Relaxed point defects in BSF7 (Pnma)

Each is one defect in a periodic cell, named by the atoms that it adds and removes. Nearby atoms may have rearranged, and its site needn't be the most stable one. Unless it was free, the lattice is the bulk crystal's, which may come from another functional.

One F vacancy (B8F55S8, charge -1), loosely relaxed in r2SCAN+rVV10:
71
Lattice="0 5.488 8.8357 0 5.488 -8.8357 -9.1422 5.488 0" pbc="T T T"
S -7.081 9.591 -7.854
F -1.256 6.853 -7.432
F -8.518 11.229 -6.699
F -3.966 8.009 -6.635
F -6.487 9.618 -6.447
B -4.42 6.867 -5.939
F -1.635 5.263 -4.81
F -1.642 8.474 -4.82
F -3.901 6.878 -4.647
F -5.279 9.665 -4.186
F -7.487 7.995 -3.955
S -6.999 12.194 -3.62
S -6.579 6.862 -3.429
F -3.256 4.186 -3.058
F -3.285 9.573 -3.06
B -4.71 9.619 -2.919
F -2.574 6.855 -2.421
F -5.088 5.388 -2.3
F -5.129 8.405 -2.284
F -0.614 2.948 -2.155
F -0.606 5.238 -2.14
F -0.666 8.485 -2.087
F -5.067 10.687 -2.129
F -7.409 12.323 -2.07
F -7.146 6.856 -2.009
B -0.145 4.091 -1.461
F -7.884 9.554 -1.408
B -0.172 9.637 -1.435
S -2.006 6.852 -1.004
F -2.889 5.705 -0.471
F -2.885 7.999 -0.466
F -2.924 2.529 -0.419
F -2.955 11.208 -0.435
F -0.664 4.087 -0.169
F -0.684 9.672 -0.141
F -8.498 6.81 0.114
F -8.47 12.348 0.252
F -6.205 5.23 0.405
F -6.224 8.473 0.416
F -6.181 10.772 0.448
F -6.234 13.912 0.458
S -7.065 9.632 0.978
B -8.985 6.858 1.416
F -1.258 6.864 1.477
B -8.994 12.351 1.537
F -8.53 8.041 2.034
F -1.884 4.112 2.061
F -1.895 9.609 2.081
F -3.836 5.71 2.214
F -3.865 8.017 2.248
F -8.546 11.206 2.235
F -3.969 11.201 2.22
F -8.544 13.503 2.226
F -6.484 9.598 2.391
F -5.773 6.834 2.715
B -4.399 6.85 2.879
F -5.828 12.356 2.945
S -2.517 4.125 3.456
S -2.519 9.611 3.483
F -1.667 5.283 4.008
F -1.677 8.447 4.036
F -3.984 6.829 4.198
F -7.961 7.893 4.674
F -5.279 9.511 4.713
F -7.448 11.187 4.887
B -4.685 9.619 5.961
F -2.687 6.874 6.447
F -0.625 5.282 6.681
F -4.993 8.613 6.836
F -7.912 9.633 7.441
S -2.084 6.862 7.851

One F vacancy (B8F55S8, charge +1), loosely relaxed in r2SCAN+rVV10:
71
Lattice="0 5.488 8.8357 0 5.488 -8.8357 -9.1422 5.488 0" pbc="T T T"
S -7.034 9.682 -8.003
F -1.193 6.988 -7.423
F -3.898 8.074 -6.553
F -6.507 9.82 -6.572
B -4.341 6.912 -5.871
F -1.66 8.57 -4.854
F -1.568 5.21 -4.676
F -3.84 6.899 -4.578
F -5.301 9.603 -4.313
F -7.577 11.285 -4.166
F -7.497 7.942 -4.023
S -6.609 6.803 -3.486
S -6.696 12.391 -3.532
B -4.81 9.598 -3.017
F -3.396 9.613 -3.032
F -3.316 3.983 -2.937
F -5.151 5.221 -2.286
F -2.705 6.746 -2.274
F -5.255 8.44 -2.334
F -5.293 10.734 -2.324
F -0.513 2.665 -2.115
F -7.216 6.779 -2.078
F -0.702 8.385 -2.072
F -7.338 12.311 -2.148
F -0.839 4.855 -1.565
B -0.214 9.558 -1.462
F -7.887 9.432 -1.381
B -0.1 3.723 -1.334
S -2.147 6.854 -0.857
F -3.087 2.3 -0.455
F -3.112 10.971 -0.519
F -2.984 8.062 -0.416
F -3.053 5.778 -0.236
F -0.686 9.654 -0.157
F -0.428 3.306 0.116
F -8.498 12.363 0.112
F -6.073 5.206 0.194
F -8.29 6.767 0.361
F -5.919 8.745 0.398
F -6.054 11.044 0.446
F -6.242 13.923 0.448
S -6.836 9.84 0.968
B -9.122 7.525 1.121
B -8.927 12.421 1.431
F -1.192 6.918 1.489
F -1.943 4.244 2.046
F -8.433 13.597 2.045
F -8.529 8.218 2.129
F -1.823 9.664 2.148
F -8.41 11.297 2.127
F -4.022 5.787 2.243
F -3.881 8.077 2.294
F -3.866 11.269 2.261
F -6.297 9.811 2.384
B -4.439 6.942 2.936
F -5.851 7.027 2.905
F -5.754 12.391 2.99
S -2.553 4.223 3.46
S -2.469 9.606 3.536
F -1.691 5.375 4.005
F -1.653 8.409 4.051
F -3.995 6.881 4.249
F -5.191 9.555 4.58
F -7.537 8.086 4.791
F -7.468 11.136 4.8
B -4.728 9.539 5.888
F -2.756 6.706 6.395
F -0.684 5.184 6.636
F -5.265 8.417 6.569
F -7.942 9.548 7.37
S -2.237 6.634 7.815

One F vacancy (B8F55S8, atomic moments summing to 0.7 μB), loosely relaxed in r2SCAN+rVV10:
71
Lattice="0 5.488 8.8357 0 5.488 -8.8357 -9.1422 5.488 0" pbc="T T T"
S -7.052 9.679 -7.86
F -1.235 6.922 -7.449
F -3.953 8.017 -6.602
F -8.536 11.324 -6.582
F -6.464 9.67 -6.449
B -4.398 6.886 -5.884
F -1.652 5.294 -4.868
F -1.617 8.516 -4.838
F -3.886 6.92 -4.592
F -5.233 9.557 -4.221
F -7.525 7.989 -3.979
F -7.466 11.235 -3.965
S -6.597 6.888 -3.431
S -6.609 12.399 -3.437
F -3.277 4.132 -3.008
F -3.301 9.625 -2.985
B -4.712 9.626 -2.934
F -2.573 6.871 -2.389
F -5.122 5.316 -2.292
F -5.152 10.822 -2.315
F -5.16 8.527 -2.175
F -0.549 8.495 -2.155
F -0.591 2.967 -2.148
F -0.544 5.256 -2.132
F -7.171 6.879 -2.014
F -7.186 12.389 -2.02
B -0.109 4.099 -1.453
B -0.102 9.656 -1.48
F -7.84 9.562 -1.424
S -1.969 6.888 -0.981
F -2.889 2.554 -0.455
F -2.849 8.036 -0.457
F -2.848 5.748 -0.43
F -2.929 11.24 -0.427
F -0.602 4.09 -0.153
F -0.629 9.674 -0.195
F -8.385 6.889 0.232
F -5.942 10.382 0.259
F -8.27 12.039 0.343
F -6.11 5.278 0.419
F -6.248 13.97 0.447
S -7.055 9.554 0.94
F -1.181 6.929 1.326
B -8.967 6.94 1.499
B -8.923 12.308 1.55
F -1.909 9.633 2.008
F -1.934 4.177 2.051
F -8.457 13.552 2.061
F -3.992 8.033 2.173
F -8.58 8.131 2.163
F -3.966 5.742 2.293
F -3.929 11.213 2.29
F -6.478 9.623 2.36
F -8.674 11.299 2.47
B -4.428 6.922 2.924
F -5.838 6.906 2.973
F -5.807 12.359 2.99
S -2.491 9.616 3.421
S -2.527 4.148 3.46
F -1.712 5.323 4.019
F -1.586 8.487 3.953
F -3.908 6.989 4.212
F -5.203 9.62 4.583
F -7.511 8.04 4.865
F -7.414 11.185 4.886
B -4.687 9.636 5.872
F -2.623 6.867 6.45
F -0.538 5.3 6.641
F -5.154 8.511 6.588
F -7.833 9.643 7.418
S -2.03 6.877 7.86

One F vacancy (B8F55S8, charge -2, atomic moments summing to 0.7 μB), loosely relaxed in r2SCAN+rVV10:
71
Lattice="0 5.488 8.8357 0 5.488 -8.8357 -9.1422 5.488 0" pbc="T T T"
S -6.896 9.597 -8.126
F -6.445 9.807 -6.667
F -4.021 7.986 -6.531
B -4.514 6.856 -5.852
F -8.303 12.02 -5.942
F -1.67 5.368 -4.987
F -1.765 8.32 -4.951
F -3.995 6.835 -4.56
F -5.234 9.531 -4.215
F -7.651 7.966 -4.04
F -7.304 11.177 -3.798
S -6.684 6.908 -3.474
S -6.44 12.345 -3.306
F -3.272 4.218 -3.085
F -3.262 9.531 -3.047
B -4.667 9.54 -2.934
F -0.626 3.173 -2.437
F -5.119 5.408 -2.393
F -2.642 6.927 -2.403
F -0.498 8.403 -2.373
F -0.632 5.465 -2.225
F -5.101 8.415 -2.225
F -5.069 10.706 -2.247
F -7.276 6.89 -2.06
F -6.993 12.362 -1.878
B -0.119 4.232 -1.666
B -0.064 9.587 -1.722
F -7.884 9.732 -1.731
S -2.004 6.953 -1.01
F -2.804 5.762 -0.458
F -2.95 8.048 -0.466
F -0.653 9.632 -0.461
F -3.404 2.863 -0.383
F -0.587 4.146 -0.358
F -2.906 11.585 0.008
F -5.776 4.964 0.087
F -6.572 8.354 0.333
F -8.384 12.237 0.401
F -6.187 13.74 0.494
F -7.969 6.248 0.653
F -1.297 7.125 1.33
F -0.74 1.755 1.418
S -7.711 8.903 1.495
B -9.027 12.627 1.563
B -8.523 7.073 1.656
F -1.99 4.049 1.943
F -2.015 9.738 1.903
F -8.642 13.984 1.87
F -3.814 5.746 2.198
F -3.91 8.024 2.3
F -4.105 11.184 2.304
F -6.487 9.031 2.508
F -8.736 11.859 2.656
F -8.704 9.225 2.928
B -4.273 6.835 2.975
F -5.92 12.407 3.029
F -5.656 6.722 3.124
S -2.539 9.68 3.343
S -2.531 4.06 3.37
F -1.586 8.569 3.821
F -1.592 5.131 3.924
F -3.671 6.817 4.226
F -5.175 9.681 4.501
F -7.419 11.162 4.842
F -7.338 7.975 4.982
B -4.677 9.717 5.792
F -0.371 5.2 6.347
F -5.182 8.613 6.508
F -2.799 7.015 6.592
F -7.778 9.506 7.269
S -2.073 7.129 7.979

One B vacancy (B7F56S8, net moment 1 μB), relaxed in r2SCAN+D4:
71
Lattice="0 5.579 8.8938 0 5.579 -8.8938 -9.2452 -16.7371 0" pbc="T T T"
S -7.414 -7.18 -7.638
F -4.022 -2.827 -6.408
F -6.706 -7.035 -6.265
B -4.383 -4.05 -5.817
F -5.784 -4.132 -5.727
S -2.535 -1.21 -5.352
F -1.842 3.084 -5.19
F -5.316 -1.322 -4.22
F -7.403 -5.429 -3.964
F -7.215 -8.466 -3.771
F -7.47 -10.737 -3.718
S -6.549 -4.278 -3.43
F -0.338 3.6 -3.203
F -3.371 -1.388 -3.014
B -4.775 -1.384 -2.946
F -5.219 -2.559 -2.3
F -0.152 8.149 -2.332
B -9.161 -12.39 -2.218
F -5.029 -5.784 -2.161
F -5.205 -0.28 -2.192
F -7.179 -4.268 -2.024
F -2.26 1.87 -2.018
F -0.544 5.467 -1.938
F -6.922 -9.621 -1.809
B -0.133 9.38 -1.703
F -8.067 -12.712 -1.571
F -8.036 -7.139 -1.139
F -0.557 1.22 -0.755
S -2 1.785 -0.478
F -1.378 3.272 -0.513
F -2.601 0.352 -0.436
F -3.4 2.415 -0.187
F -3.3 -3.144 -0.122
F -8.653 -9.912 0.314
F -6.288 -5.998 0.318
F -6.37 -8.238 0.624
F -6.16 -0.766 0.581
F -6.761 -2.919 0.712
S -7.265 -6.972 0.973
F -1.698 1.727 1.065
F -8.354 -5.819 1.229
F -1.338 7.074 1.513
B -9.163 -9.652 1.557
F -2.223 -1.338 1.779
F -8.547 -13.759 2.049
F -8.787 -8.299 1.954
F -1.967 4.358 2.113
F -4.058 -5.199 2.237
F -3.908 0.483 2.261
F -6.738 -6.891 2.402
F -4.174 -2.924 2.407
F -8.717 -10.517 2.522
B -4.499 -4.144 3.049
F -5.892 -4.219 3.21
S -2.66 -1.282 3.245
F -1.615 -0.221 3.668
F -1.686 3.196 4.047
F -1.637 5.486 4.069
F -3.876 -4.202 4.283
F -3.817 1.429 4.335
F -5.13 -1.207 4.686
F -7.419 -8.722 4.903
S -6.428 -4.096 5.641
F -3.167 -1.221 5.838
B -4.56 -1.276 5.944
F -0.373 4.824 6.322
F -4.956 -2.476 6.576
F -2.752 1.595 6.721
S -2.227 1.549 8.153
F -1.032 3.776 8.264
F -2.854 0.201 8.54

One B vacancy (B7F56S8, net moment 1 μB), relaxed in r2SCAN+rVV10:
71
Lattice="0 5.4879 8.8357 0 5.4879 -8.8357 -9.1421 -16.4638 0" pbc="T T T"
F -6.678 -6.848 -6.574
B -4.418 -4.166 -5.921
F -5.818 -4.077 -5.837
F -1.655 2.883 -4.906
F -5.31 -6.861 -4.306
F -5.143 -1.458 -4.312
F -7.43 -5.078 -4.125
F -7.511 -8.533 -3.868
S -6.573 -3.938 -3.552
F -3.193 -1.441 -3.138
B -4.587 -1.39 -3.048
F -0.461 3.519 -2.666
F -5.232 -5.621 -2.389
F -4.997 -0.194 -2.417
F -0.253 5.772 -2.445
F -5.196 -7.898 -2.277
B -9.132 -6.92 -2.314
F -5.061 -2.464 -2.266
F -7.22 -3.955 -2.153
F -2.313 0.998 -2.107
F -0.623 8.416 -2.078
F -6.981 -9.635 -1.947
B -0.198 4.545 -1.807
F -8.013 -6.647 -1.686
F -7.98 -12.125 -1.288
F -0.617 1.638 -0.83
F -1.058 4.572 -0.704
F -1.43 -0.417 -0.61
S -2.06 1.069 -0.566
F -2.924 -2.839 -0.467
F -2.669 2.497 -0.514
F -3.365 -5.08 -0.265
F -3.457 0.427 -0.288
F -8.633 -9.371 0.164
F -6.218 -2.261 0.184
F -6.154 -7.441 0.433
F -6.337 -10.994 0.472
F -6.69 -5.268 0.542
S -7.209 -12.274 0.834
F -1.764 1.116 0.979
F -8.279 -13.441 1.099
S -7.382 -6.561 1.1
B -9.131 -9.625 1.413
F -1.409 6.843 1.38
F -2.209 4.134 1.656
F -8.744 -10.97 1.82
F -8.484 -5.519 1.887
F -1.973 -1.467 1.978
F -4.074 -3.02 2.089
F -3.936 2.363 2.1
F -4.187 -5.295 2.252
F -4.062 0.094 2.331
F -8.681 -8.748 2.367
F -6.678 -6.715 2.473
B -4.524 -4.078 2.892
F -5.918 -4.003 3.033
S -2.663 4.087 3.118
S -2.544 -1.478 3.406
F -1.614 3.034 3.558
F -1.857 5.31 3.574
F -1.687 -0.31 3.912
F -3.916 -4.022 4.135
F -3.853 1.421 4.175
F -7.428 -8.275 4.746
F -7.254 -5.319 4.933
S -6.471 -4.105 5.45
F -0.428 4.857 5.588
F -3.368 -1.291 5.743
B -4.774 -1.305 5.806
F -2.816 1.28 6.533
S -2.293 1.307 7.966
